Relaxed structures from a DFT study of interstitial F in amorphous In-Ga oxide (In:Ga = 3:1)

They can include metastable forms and reference structures, such as a clean host or a free molecule. Learned potentials proposed many of the starting structures, and made any amorphous part.

A periodic cell (FGa18In54O108, charge -1), relaxed in r2SCAN:
181
Lattice="13.3577 0 0 0 13.3577 0 0 0 13.3577" pbc="T T T"
In 8.395 6.761 0.049
O 8.799 2.333 0.056
In 1.133 8.725 0.071
Ga 11.726 10.37 0.076
O 0.209 10.564 0.177
In 13.329 4.716 0.298
F 8.332 12.556 0.288
O 11.673 8.575 0.497
O 8.141 8.75 0.494
O 11.638 5.956 0.569
O 6.516 5.906 0.744
O 2.885 10.107 0.71
O 11.765 3.112 0.918
Ga 11.499 13.239 0.884
O 3.558 2.403 1.024
In 10.146 4.457 1.134
O 10.786 11.543 1.071
Ga 4.378 9.127 1.349
O 13.228 0.043 1.375
In 1.351 1.632 1.378
In 1.392 11.844 1.395
In 6.573 11.871 1.43
O 6.55 2.959 1.559
O 4.88 13.045 1.634
O 1.379 4.515 1.768
O 1.255 7.68 1.802
In 2.723 6.104 1.902
In 8.311 1.824 1.957
O 9.391 6.29 2.015
O 10.389 0.636 2.201
Ga 4.851 3.032 2.214
Ga 8.324 9.055 2.243
O 5.499 10.234 2.222
In 11.415 7.222 2.265
O 4.218 7.558 2.263
O 7.619 0.056 2.599
O 8.006 10.79 2.704
O 2.203 0.205 2.806
O 9.487 3.345 2.834
O 4.432 4.753 2.8
In 5.91 6.354 2.803
In 11.468 2.309 2.941
In 9.646 12.1 2.899
O 0.194 2.312 3.176
O 9.848 8.573 3.189
O 0.85 10.725 3.185
O 12.074 5.342 3.387
O 7.127 8.076 3.356
In 4.166 0.04 3.552
In 1.085 8.622 3.567
In 0.62 4.349 3.742
O 4.841 2.019 3.792
O 11.134 11.024 3.835
O 1.978 6.024 4.002
O 12.468 8.035 3.973
In 8.774 6.928 4.174
In 6.258 10.284 4.157
O 7.53 5.261 4.282
Ga 12.872 11.39 4.285
Ga 7.294 0.17 4.428
O 5.805 12.431 4.471
O 12.911 13.171 4.522
In 1.32 0.988 4.608
O 7.5 2.03 4.765
O 2.216 3.168 4.785
In 3.522 4.883 4.811
O 4.32 9.959 4.848
O 8.825 12.643 4.808
O 10.767 2.275 4.907
O 4.905 6.581 4.925
In 10.897 9.295 4.987
In 9.035 3.575 5.054
In 12.165 6.237 5.32
O 1.973 8.679 5.346
Ga 5.77 2.435 5.355
O 3.069 13.305 5.491
O 10.367 7.31 5.565
O 7.506 10.262 5.793
O 13.243 4.521 5.942
In 3.92 8.15 5.874
O 12.712 10.3 5.851
In 11.75 0.785 5.967
O 5.088 4.005 5.979
In 3.626 11.363 6.12
O 10.486 4.842 6.208
In 6.435 5.707 6.182
Ga 8.864 11.618 6.328
O 0.414 1.496 6.45
O 7.831 7.299 6.357
O 5.666 1.163 6.652
O 9.969 10.15 6.672
In 1.49 3.279 6.792
O 7.984 4.415 6.923
O 10.512 12.744 6.855
O 2.554 5.181 7.037
Ga 7.215 8.939 7.028
In 0.805 9.256 6.96
O 13.303 7.247 7.072
O 5.378 8.862 7.249
In 11.812 3.834 7.448
In 9.415 6.24 7.394
O 2.119 10.769 7.444
In 3.833 0.732 7.746
O 11.26 1.888 7.746
Ga 1.598 6.557 7.749
O 4.64 12.117 7.691
O 7.968 12.531 7.688
O 2.8 7.945 7.791
In 11.51 11.091 7.77
O 3.157 2.644 7.866
O 13.109 12.482 7.907
Ga 6.809 0.568 7.994
O 5.349 6.136 7.957
In 4.261 4.384 8.133
O 8.186 1.757 8.383
O 0.234 3.198 8.512
In 9.758 0.411 8.576
O 10.283 7.674 8.643
Ga 1.309 11.864 8.646
O 7.829 9.055 8.733
O 12.819 9.637 8.716
In 13.122 1.082 8.79
O 2.194 0.092 8.975
In 7.727 3.721 8.96
In 4.676 7.922 9.001
O 5.708 3.41 9.139
O 11.762 5.22 9.135
In 12.272 7.433 9.118
O 5.513 0.538 9.361
O 10.057 11.476 9.396
O 8.831 5.454 9.451
O 0.905 6.48 9.48
Ga 8.48 10.567 9.609
In 5.038 11.67 9.636
O 11.434 0.289 9.794
In 0.333 4.465 10.096
O 7.05 11.602 10.116
In 8.836 7.646 10.212
O 4.911 9.641 10.263
O 0.982 11.389 10.419
O 4.186 6.718 10.598
Ga 12.987 10.157 10.599
O 0.414 1.376 10.768
In 5.475 2.194 10.786
O 10.521 2.773 10.943
O 2.22 4.545 10.886
In 10.396 4.844 10.886
O 9.037 0.138 11.036
O 7.629 2.884 11.013
O 12.523 8.419 11.028
Ga 10.788 12.575 11.089
In 2.03 0.104 11.158
O 8.681 9.551 11.167
In 2.209 6.643 11.317
O 3.766 12.094 11.304
O 3.518 1.725 11.555
O 10.329 6.84 11.609
O 7.177 7.208 11.61
O 2.104 8.746 11.608
O 11.615 10.993 11.647
Ga 9.104 1.893 11.659
O 12.431 4.349 11.728
In 7.259 12.706 11.827
In 3.661 10.08 11.947
In 12.353 2.183 12.085
O 5.226 4.044 12.146
In 6.854 9.315 12.173
O 6.09 0.93 12.406
In 5.212 6.341 12.4
O 11.267 0.44 12.538
Ga 11.939 7.295 12.478
In 3.049 3.605 12.564
O 0.44 6.687 12.637
O 8.944 4.859 12.79
O 6.172 11.184 12.827
In 7.104 3.734 13.038
O 4.975 8.58 12.99
O 0.96 2.823 13.077
O 3.248 5.789 13.192
In 4.21 0.523 13.252
O 2.177 13.279 13.332

A periodic cell (FGa18In54O108, charge -1), relaxed in HSE06:
181
Lattice="13.3577 0 0 0 13.3577 0 0 0 13.3577" pbc="T T T"
O 8.78 2.294 0.024
In 8.338 6.732 0.136
In 1.132 8.733 0.069
Ga 11.716 10.358 0.059
O 0.195 10.552 0.183
In 13.326 4.707 0.28
F 8.321 12.556 0.286
O 11.663 8.565 0.484
O 8.167 8.73 0.543
O 11.653 5.951 0.583
O 2.879 10.146 0.689
O 6.451 5.975 0.791
O 11.765 3.11 0.904
Ga 11.506 13.223 0.866
O 3.586 2.43 1.024
In 10.167 4.466 1.139
O 10.787 11.536 1.055
O 13.238 0.029 1.349
Ga 4.362 9.185 1.339
In 1.335 1.622 1.37
In 1.392 11.841 1.364
In 6.579 11.877 1.44
O 6.57 2.969 1.544
O 4.889 13.046 1.639
O 1.354 4.549 1.76
O 1.243 7.718 1.807
In 8.331 1.825 1.925
In 2.683 6.131 1.896
O 9.416 6.279 2.04
O 10.414 0.615 2.192
Ga 4.879 3.074 2.207
O 5.516 10.234 2.249
In 11.419 7.223 2.264
O 4.137 7.627 2.261
Ga 8.31 9.053 2.292
O 7.643 0.074 2.587
O 8.003 10.796 2.719
O 2.208 0.244 2.783
O 9.509 3.32 2.797
O 4.441 4.786 2.798
In 5.808 6.461 2.784
In 11.466 2.296 2.925
In 9.659 12.09 2.888
O 0.184 2.322 3.16
O 9.84 8.56 3.211
O 0.85 10.752 3.173
O 12.092 5.354 3.406
O 7.14 8.018 3.365
In 4.167 0.082 3.54
In 1.064 8.665 3.56
In 0.623 4.355 3.734
O 4.863 2.047 3.778
O 11.138 11.006 3.812
O 1.994 6.005 3.992
O 12.467 8.039 3.96
In 8.795 6.897 4.179
In 6.239 10.377 4.195
Ga 12.861 11.399 4.269
Ga 7.33 0.195 4.409
O 7.676 5.184 4.397
O 5.822 12.492 4.453
O 12.904 13.175 4.521
In 1.309 0.992 4.584
O 7.513 2.03 4.807
O 2.207 3.182 4.778
In 3.528 4.88 4.797
O 8.832 12.626 4.789
O 10.761 2.274 4.887
O 4.922 6.586 4.916
O 4.326 10.002 4.893
In 10.902 9.287 4.979
In 9.052 3.584 5.057
In 12.156 6.23 5.325
O 1.979 8.688 5.323
Ga 5.774 2.432 5.356
O 3.052 13.295 5.426
O 10.382 7.303 5.569
O 7.495 10.266 5.809
O 12.714 10.303 5.829
In 3.929 8.167 5.856
In 11.756 0.807 5.957
O 5.101 4.015 5.956
O 13.241 4.531 5.957
In 3.554 11.393 6.122
O 10.484 4.831 6.238
In 6.457 5.707 6.189
Ga 8.861 11.621 6.318
O 0.413 1.505 6.415
O 7.844 7.294 6.363
O 9.983 10.169 6.642
O 5.646 1.192 6.677
In 1.486 3.27 6.781
O 10.524 12.76 6.838
In 0.789 9.249 6.932
O 7.982 4.446 7.012
O 2.549 5.161 7.042
Ga 7.222 8.925 7.034
O 13.313 7.252 7.073
O 5.393 8.812 7.24
In 9.398 6.218 7.409
O 2.069 10.774 7.43
In 11.83 3.838 7.453
O 11.272 1.898 7.733
Ga 1.606 6.551 7.739
O 4.59 12.121 7.687
O 7.976 12.574 7.655
In 3.848 0.738 7.805
O 3.159 2.634 7.836
O 2.808 7.932 7.756
In 11.502 11.104 7.758
O 5.335 6.111 7.947
O 13.094 12.495 7.943
Ga 6.813 0.596 7.992
In 4.279 4.355 8.084
O 8.186 1.768 8.415
In 9.749 0.416 8.536
O 0.247 3.175 8.521
O 10.28 7.621 8.662
O 7.854 9.039 8.732
O 12.788 9.637 8.691
Ga 1.295 11.861 8.662
In 13.087 1.081 8.814
O 2.201 0.076 8.992
In 7.706 3.732 8.993
In 4.653 7.895 8.981
O 11.789 5.206 9.133
In 12.273 7.425 9.109
O 5.688 3.417 9.169
O 5.514 0.535 9.355
O 10.044 11.465 9.382
O 8.833 5.441 9.506
O 0.918 6.47 9.47
Ga 8.478 10.542 9.625
In 5.036 11.643 9.611
O 11.383 0.309 9.783
In 0.351 4.466 10.081
O 7.041 11.585 10.109
In 8.848 7.615 10.246
O 4.834 9.633 10.188
O 0.97 11.353 10.414
O 4.186 6.734 10.617
Ga 12.957 10.15 10.571
O 0.4 1.321 10.783
In 5.467 2.182 10.79
O 2.2 4.549 10.93
In 10.428 4.833 10.867
O 10.522 2.78 10.974
O 7.62 2.861 11.012
O 12.529 8.41 11.008
O 9.024 0.112 11.055
Ga 10.772 12.574 11.075
In 2.055 0.1 11.16
O 8.678 9.523 11.175
In 2.211 6.635 11.328
O 3.764 12.062 11.268
O 3.523 1.735 11.568
Ga 9.105 1.871 11.637
O 10.371 6.797 11.59
O 2.119 8.717 11.638
O 11.602 10.99 11.632
O 12.459 4.324 11.712
O 7.19 7.204 11.665
In 7.245 12.687 11.821
In 3.663 10.059 11.907
In 12.362 2.175 12.089
O 5.244 4.053 12.164
In 6.904 9.295 12.255
O 6.067 0.901 12.385
In 5.208 6.345 12.405
O 11.283 0.431 12.524
Ga 11.947 7.287 12.475
In 3.061 3.615 12.579
O 0.439 6.689 12.64
O 6.214 11.166 12.846
O 8.91 4.861 12.852
In 7.116 3.696 13.014
O 4.981 8.619 12.993
O 0.971 2.814 13.091
O 3.256 5.792 13.207
In 4.211 0.564 13.286
O 2.201 13.278 13.324

A periodic cell (Ga18In54O108), relaxed in r2SCAN:
180
Lattice="13.3577 0 0 0 13.3577 0 0 0 13.3577" pbc="T T T"
In 8.377 6.743 0.038
O 2.158 13.315 0.011
O 8.749 2.205 0.06
In 1.017 8.713 0.129
Ga 11.67 10.382 0.062
O 0.146 10.583 0.232
In 13.3 4.685 0.287
O 11.7 8.575 0.486
O 8.249 8.742 0.503
O 11.631 5.957 0.584
O 6.472 6.003 0.743
O 2.793 10.111 0.701
O 11.747 3.117 0.927
Ga 11.474 13.252 0.866
O 3.552 2.428 1.02
O 10.655 11.576 0.989
In 10.15 4.49 1.154
Ga 4.361 9.222 1.252
O 13.199 0.048 1.375
In 1.333 1.638 1.377
In 1.368 11.851 1.399
In 6.555 11.93 1.539
O 6.549 3.006 1.587
O 1.381 4.502 1.742
O 4.854 13.068 1.663
O 1.166 7.628 1.824
In 2.706 6.117 1.875
In 8.299 1.903 2.024
O 9.385 6.311 2.025
O 4.189 7.622 2.129
O 10.403 0.633 2.221
Ga 4.839 3.053 2.215
Ga 8.373 9.07 2.243
O 5.508 10.253 2.187
In 11.423 7.233 2.273
O 7.735 0.034 2.536
O 2.191 0.225 2.839
O 9.5 3.385 2.848
O 4.414 4.779 2.774
In 5.855 6.429 2.756
O 8.035 10.791 2.756
In 11.466 2.319 2.932
In 9.701 12.091 2.948
O 0.186 2.322 3.178
O 9.866 8.577 3.215
O 0.857 10.756 3.203
O 7.129 8.103 3.349
O 12.074 5.35 3.398
In 1.055 8.661 3.543
In 4.149 0.05 3.578
In 0.614 4.361 3.727
O 4.831 2.035 3.802
O 11.185 10.991 3.823
O 1.995 6 3.992
O 12.462 8.042 3.996
In 6.303 10.209 4.128
In 8.769 6.922 4.162
O 7.564 5.237 4.316
Ga 12.898 11.399 4.33
Ga 7.336 0.141 4.386
O 5.839 12.43 4.415
O 12.886 13.187 4.531
In 1.292 1.001 4.611
O 7.508 2.004 4.688
O 2.19 3.135 4.804
In 3.52 4.843 4.783
O 4.355 9.948 4.798
O 10.741 2.288 4.894
O 4.912 6.571 4.859
O 8.85 12.638 4.864
In 10.92 9.284 5.018
In 9.025 3.607 5.064
Ga 5.811 2.439 5.343
In 12.144 6.236 5.333
O 1.978 8.699 5.293
O 3.088 13.256 5.529
O 10.343 7.303 5.575
In 3.898 8.12 5.793
O 7.508 10.249 5.812
In 11.707 0.812 5.948
O 12.746 10.326 5.9
O 5.075 3.992 5.965
O 13.213 4.507 5.956
O 10.462 4.843 6.231
In 6.412 5.704 6.176
In 3.838 11.295 6.197
O 7.792 7.293 6.362
Ga 8.872 11.565 6.368
O 0.42 1.438 6.498
O 5.675 1.251 6.721
O 10.018 10.141 6.706
In 1.435 3.274 6.804
O 7.944 4.388 6.923
O 10.567 12.723 6.892
O 2.526 5.14 7.029
O 13.274 7.255 7.048
Ga 7.168 8.925 7.039
In 0.88 9.262 6.961
O 5.315 8.896 7.194
In 9.38 6.243 7.398
O 2.222 10.789 7.412
In 3.724 0.721 7.472
In 11.781 3.854 7.482
O 4.93 12.277 7.615
O 11.226 1.895 7.738
Ga 1.548 6.518 7.706
O 2.719 7.929 7.695
In 11.571 11.088 7.817
O 7.977 12.392 7.799
O 3.095 2.593 7.889
O 5.238 6.154 7.909
Ga 6.767 0.433 7.995
In 4.242 4.343 8.098
O 13.236 12.446 8.092
O 8.156 1.683 8.273
O 0.196 3.184 8.543
In 9.727 0.387 8.571
O 10.268 7.656 8.645
O 7.789 9.006 8.738
O 12.908 9.644 8.745
Ga 1.456 11.786 8.737
In 13.02 1.077 8.782
In 7.734 3.635 8.926
In 4.533 7.972 8.933
O 5.69 3.364 9.104
In 12.262 7.443 9.1
O 2.695 13.124 9.114
O 11.755 5.227 9.156
O 8.811 5.402 9.444
O 10.02 11.463 9.413
O 0.902 6.484 9.457
Ga 8.436 10.526 9.613
In 4.832 11.747 9.608
O 5.896 0.368 9.676
O 11.372 0.288 9.81
O 4.195 9.808 9.903
In 0.326 4.495 10.1
In 8.825 7.608 10.216
O 6.799 11.133 10.34
O 1.158 11.294 10.52
O 4.166 6.856 10.631
Ga 13.088 10.102 10.649
O 0.451 1.264 10.711
In 5.451 2.23 10.791
O 10.515 2.729 10.929
O 2.225 4.557 10.879
In 10.372 4.799 10.883
O 7.654 2.819 10.975
O 12.463 8.392 11.018
O 8.979 0.062 11.06
O 8.842 9.505 11.133
Ga 10.742 12.5 11.061
In 2.097 0.095 11.199
In 2.186 6.651 11.335
In 7.021 12.859 11.501
O 3.516 1.751 11.555
O 10.284 6.774 11.645
O 7.171 7.281 11.636
O 1.927 8.732 11.646
O 11.684 10.992 11.627
O 3.964 12.156 11.578
Ga 9.13 1.823 11.671
O 12.415 4.291 11.717
In 3.457 10.1 11.847
In 12.38 2.127 12.029
O 5.248 4.077 12.121
In 7.059 9.513 12.236
In 5.259 6.36 12.345
O 11.224 0.433 12.51
O 6.092 1.051 12.502
Ga 11.906 7.267 12.468
In 3.047 3.631 12.569
O 0.403 6.633 12.625
O 8.896 4.799 12.833
O 5.056 8.964 12.854
O 0.942 2.793 13.047
In 7.102 3.621 13.004
O 7.125 11.472 13.033
O 3.274 5.823 13.168
In 4.206 0.54 13.271
